Relaxed structures: Pmmn Cu3Al(100) on P-3m1 PtS2(0001)

4 cells of Cu3Al(100) on 9 of PtS2(0001), with [01-2] along [11-20]; the film is strained by +4.7% and +2.7% in the plane and −1.9% along its normal. The learned potential PET-MAD placed the film on the substrate, for up to three pairs of terminations. DFT then relaxed up to 6 Å on each side of the interface, with the rest of the substrate held and the rest of the film rigid, and the same atoms of each slab alone.

The interface (24 Al, 72 Cu, 45 Pt and 90 S atoms), relaxed in r2SCAN+rVV10:
231
Lattice="10.6684 0 0 -5.3342 9.2391 0 0 0 50.4" pbc="T T F"
S 1.774 1.02 7.621
S 5.33 1.02 7.621
S 8.886 1.02 7.621
S -0.004 4.1 7.621
S 3.552 4.1 7.621
S 7.108 4.1 7.621
S -1.782 7.179 7.621
S 1.774 7.179 7.621
S 5.33 7.179 7.621
Pt 1.774 3.072 8.857
Pt 5.33 3.072 8.857
Pt 8.886 3.072 8.857
Pt -0.004 6.152 8.857
Pt 3.552 6.152 8.857
Pt 7.108 6.152 8.857
Pt -1.782 9.232 8.857
Pt 1.774 9.232 8.857
Pt 5.33 9.232 8.857
S -0.004 2.048 10.07
S 3.552 2.048 10.07
S 7.108 2.048 10.07
S -1.782 5.128 10.07
S 1.774 5.128 10.07
S 5.33 5.128 10.07
S -3.56 8.208 10.07
S -0.004 8.208 10.07
S 3.552 8.208 10.07
S 1.778 1.027 12.704
S 5.334 1.027 12.704
S 8.89 1.027 12.704
S 0 4.106 12.704
S 3.556 4.106 12.704
S 7.112 4.106 12.704
S -1.778 7.186 12.704
S 1.778 7.186 12.704
S 5.334 7.186 12.704
Pt 0 0 13.929
Pt 3.556 0 13.929
Pt 7.112 0 13.929
Pt -1.778 3.08 13.929
Pt 1.778 3.08 13.929
Pt 5.334 3.08 13.929
Pt -3.556 6.159 13.929
Pt 0 6.159 13.929
Pt 3.556 6.159 13.929
S 0 2.053 15.154
S 3.556 2.053 15.154
S 7.112 2.053 15.154
S -1.778 5.133 15.154
S 1.778 5.133 15.154
S 5.334 5.133 15.154
S -3.556 8.213 15.154
S 0 8.213 15.154
S 3.556 8.213 15.154
S 1.778 1.027 17.797
S 5.334 1.027 17.797
S 8.89 1.027 17.797
S 0 4.106 17.797
S 3.556 4.106 17.797
S 7.112 4.106 17.797
S -1.778 7.186 17.797
S 1.778 7.186 17.797
S 5.334 7.186 17.797
Pt 0 0 19.023
Pt 3.556 0 19.023
Pt 7.112 0 19.023
Pt -1.778 3.08 19.023
Pt 1.778 3.08 19.023
Pt 5.334 3.08 19.023
Pt -3.556 6.159 19.023
Pt 0 6.159 19.023
Pt 3.556 6.159 19.023
S 0 2.053 20.248
S 3.556 2.053 20.248
S 7.112 2.053 20.248
S -1.778 5.133 20.248
S 1.778 5.133 20.248
S 5.334 5.133 20.248
S -3.556 8.213 20.248
S 0 8.213 20.248
S 3.556 8.213 20.248
S 1.778 1.027 22.891
S 5.334 1.027 22.891
S 8.89 1.027 22.891
S 0 4.106 22.891
S 3.556 4.106 22.891
S 7.112 4.106 22.891
S -1.778 7.186 22.891
S 1.778 7.186 22.891
S 5.334 7.186 22.891
Pt 0 0 24.116
Pt 3.556 0 24.116
Pt 7.112 0 24.116
Pt -1.778 3.08 24.116
Pt 1.778 3.08 24.116
Pt 5.334 3.08 24.116
Pt -3.556 6.159 24.116
Pt 0 6.159 24.116
Pt 3.556 6.159 24.116
S 0 2.053 25.341
S 3.556 2.053 25.341
S 7.112 2.053 25.341
S -1.778 5.133 25.341
S 1.778 5.133 25.341
S 5.334 5.133 25.341
S -3.556 8.213 25.341
S 0 8.213 25.341
S 3.556 8.213 25.341
S 7.125 4.095 27.812
S 5.311 0.965 27.939
S 8.928 0.961 27.934
S 0.072 4.101 27.934
S 3.506 4.079 27.931
S -1.739 7.231 27.94
S 5.331 7.238 27.931
S 1.809 1.005 27.989
S 1.794 7.173 27.997
Pt -1.76 3.066 29.048
Pt 5.33 3.062 29.056
Pt -3.546 6.167 29.057
Pt 1.787 3.076 29.212
Pt 0.023 6.155 29.173
Pt 3.563 6.152 29.152
Pt -1.754 9.222 29.232
Pt 1.79 9.216 29.172
Pt 5.339 9.228 29.212
S 7.128 2.098 30.301
S -1.813 5.09 30.302
S 5.391 5.096 30.317
S -0.038 2.071 30.445
S 3.602 2.061 30.503
S -3.543 8.164 30.504
S 1.763 5.08 30.6
S -0.008 8.214 30.572
S 3.592 8.245 30.598
Cu 7.23 2.468 32.513
Cu -2.084 4.814 32.513
Cu 5.845 4.832 32.515
Cu 5.847 0.158 32.614
Al 8.559 0.205 32.635
Cu -0.718 2.461 32.576
Al 4.581 2.503 32.639
Al 0.54 4.794 32.635
Cu 3.218 4.795 32.605
Al -3.44 7.09 32.639
Cu 4.563 7.125 32.605
Cu -0.775 7.166 32.614
Cu 0.621 0.2 32.679
Cu 3.21 0.193 32.714
Cu 1.91 2.433 32.68
Cu 1.884 7.118 32.654
Al 7.216 4.04 34.53
Cu 5.933 1.706 34.606
Cu 8.559 1.765 34.582
Cu -0.811 4.014 34.582
Cu 1.896 4.023 34.62
Cu 4.556 4.053 34.597
Cu -2.074 6.318 34.606
Cu 0.547 6.339 34.609
Al 3.228 6.342 34.628
Cu 5.874 6.336 34.597
Cu 1.89 8.665 34.609
Cu 4.57 8.655 34.62
Al 0.557 1.724 34.684
Cu 3.247 1.746 34.662
Cu -3.45 8.623 34.662
Al -0.765 8.647 34.69
Al 8.571 0.19 36.638
Al 4.589 2.493 36.642
Cu 7.258 2.503 36.625
Cu -2.1 4.77 36.625
Al 0.559 4.79 36.638
Cu 3.248 4.792 36.643
Cu 5.906 4.796 36.634
Al -3.427 7.088 36.643
Cu 1.893 7.113 36.65
Cu 4.58 7.099 36.643
Cu 0.565 0.163 36.657
Cu 3.217 0.19 36.665
Cu 5.93 0.183 36.656
Cu -0.787 2.501 36.658
Cu 1.913 2.498 36.657
Cu -0.756 7.081 36.656
Al 0.568 1.718 38.68
Cu 3.222 1.731 38.682
Cu 5.892 1.723 38.682
Cu 8.554 1.724 38.68
Cu -0.779 4.04 38.682
Cu 1.891 4.033 38.682
Cu 4.553 4.034 38.68
Al 7.235 4.028 38.68
Cu -2.109 6.343 38.682
Cu 0.553 6.343 38.68
Al 3.235 6.338 38.68
Cu 5.889 6.35 38.682
Al -0.766 8.648 38.68
Cu -3.448 8.653 38.68
Cu 1.889 8.66 38.682
Cu 4.559 8.652 38.682
Cu 0.564 0.191 40.709
Cu 3.228 0.183 40.696
Cu 5.887 0.178 40.71
Al 8.554 0.19 40.723
Cu -0.772 2.493 40.696
Cu 1.886 2.487 40.71
Al 4.553 2.5 40.723
Cu 7.232 2.501 40.709
Cu -2.114 4.797 40.71
Al 0.553 4.809 40.723
Cu 3.231 4.811 40.709
Cu 5.896 4.802 40.696
Al -3.448 7.119 40.723
Cu -0.769 7.121 40.709
Cu 1.895 7.112 40.696
Cu 4.553 7.107 40.71
Cu 3.223 1.712 42.724
Cu 5.896 1.723 42.719
Cu 8.569 1.732 42.725
Cu -0.778 4.022 42.724
Cu 1.895 4.033 42.719
Cu 4.568 4.042 42.725
Cu -2.105 6.342 42.719
Cu 5.89 6.332 42.724
Cu 0.568 6.352 42.725
Cu 1.889 8.641 42.724
Cu -3.433 8.662 42.725
Cu 4.562 8.652 42.719
Al 0.556 1.726 42.8
Al 7.223 4.036 42.8
Al 3.223 6.346 42.8
Al -0.778 8.655 42.8

The strained slab of Pmmn Cu3Al(100) alone (24 Al and 72 Cu atoms), relaxed in r2SCAN+rVV10:
96
Lattice="10.6684 0 0 -5.3342 9.2391 0 0 0 24" pbc="T T F"
Cu 0.558 0.181 6.949
Cu 3.219 0.187 6.934
Cu 5.895 0.185 6.949
Al 8.568 0.178 6.859
Cu -0.781 2.497 6.934
Cu 1.894 2.495 6.949
Al 4.567 2.488 6.859
Cu 7.225 2.491 6.949
Cu -2.108 4.804 6.949
Al 0.566 4.798 6.859
Cu 3.225 4.801 6.949
Cu 5.887 4.806 6.935
Al -3.434 7.108 6.859
Cu -0.776 7.111 6.949
Cu 1.887 7.115 6.934
Cu 4.56 7.114 6.949
Al 0.587 1.707 8.948
Cu 3.248 1.725 8.945
Cu 8.57 1.703 8.945
Cu -0.753 4.035 8.945
Cu 4.569 4.013 8.945
Al 7.255 4.016 8.948
Cu 0.568 6.323 8.945
Al 3.254 6.326 8.948
Cu 5.915 6.345 8.945
Cu -3.432 8.633 8.945
Al -0.747 8.636 8.948
Cu 1.914 8.654 8.945
Cu 5.91 1.713 8.971
Cu 1.909 4.023 8.971
Cu -2.091 6.332 8.971
Cu 4.577 8.642 8.971
Cu 0.597 0.167 10.981
Cu 3.248 0.171 10.977
Cu 5.927 0.158 10.981
Al 8.586 0.168 10.988
Cu -0.752 2.481 10.977
Cu 1.926 2.469 10.981
Al 4.585 2.479 10.988
Cu 7.265 2.476 10.981
Cu -2.075 4.778 10.981
Al 0.584 4.788 10.988
Cu 3.264 4.786 10.981
Cu 5.915 4.79 10.977
Al -3.416 7.098 10.988
Cu -0.736 7.096 10.981
Cu 1.915 7.1 10.977
Cu 4.593 7.088 10.981
Al 0.586 1.708 13.015
Cu 3.24 1.72 13.017
Cu 5.91 1.712 13.016
Cu 8.572 1.713 13.015
Cu -0.76 4.03 13.017
Cu 1.91 4.022 13.016
Cu 4.572 4.023 13.015
Al 7.254 4.017 13.015
Cu -2.091 6.332 13.016
Cu 0.571 6.332 13.015
Al 3.253 6.327 13.015
Cu 5.907 6.339 13.017
Cu -3.43 8.642 13.015
Al -0.748 8.637 13.015
Cu 1.907 8.649 13.017
Cu 4.577 8.642 13.016
Cu 0.582 0.181 15.044
Cu 3.247 0.172 15.03
Cu 5.905 0.167 15.044
Cu -0.754 2.482 15.03
Cu 1.905 2.477 15.044
Cu 7.25 2.49 15.044
Cu -2.096 4.786 15.044
Cu 3.25 4.8 15.044
Cu 5.914 4.792 15.03
Cu -0.751 7.11 15.044
Cu 1.913 7.101 15.03
Cu 4.572 7.096 15.044
Al 8.572 0.179 15.058
Al 4.572 2.489 15.058
Al 0.571 4.799 15.058
Al -3.43 7.108 15.058
Al 0.574 1.715 17.134
Cu 3.241 1.701 17.059
Cu 5.914 1.712 17.054
Cu 8.587 1.722 17.06
Cu -0.759 4.011 17.059
Cu 1.913 4.022 17.054
Cu 4.587 4.031 17.06
Al 7.242 4.025 17.134
Cu -2.087 6.332 17.054
Cu 0.586 6.341 17.06
Al 3.241 6.335 17.134
Cu 5.908 6.321 17.059
Al -0.76 8.645 17.134
Cu 1.908 8.631 17.059
Cu 4.581 8.641 17.054
Cu -3.414 8.651 17.06
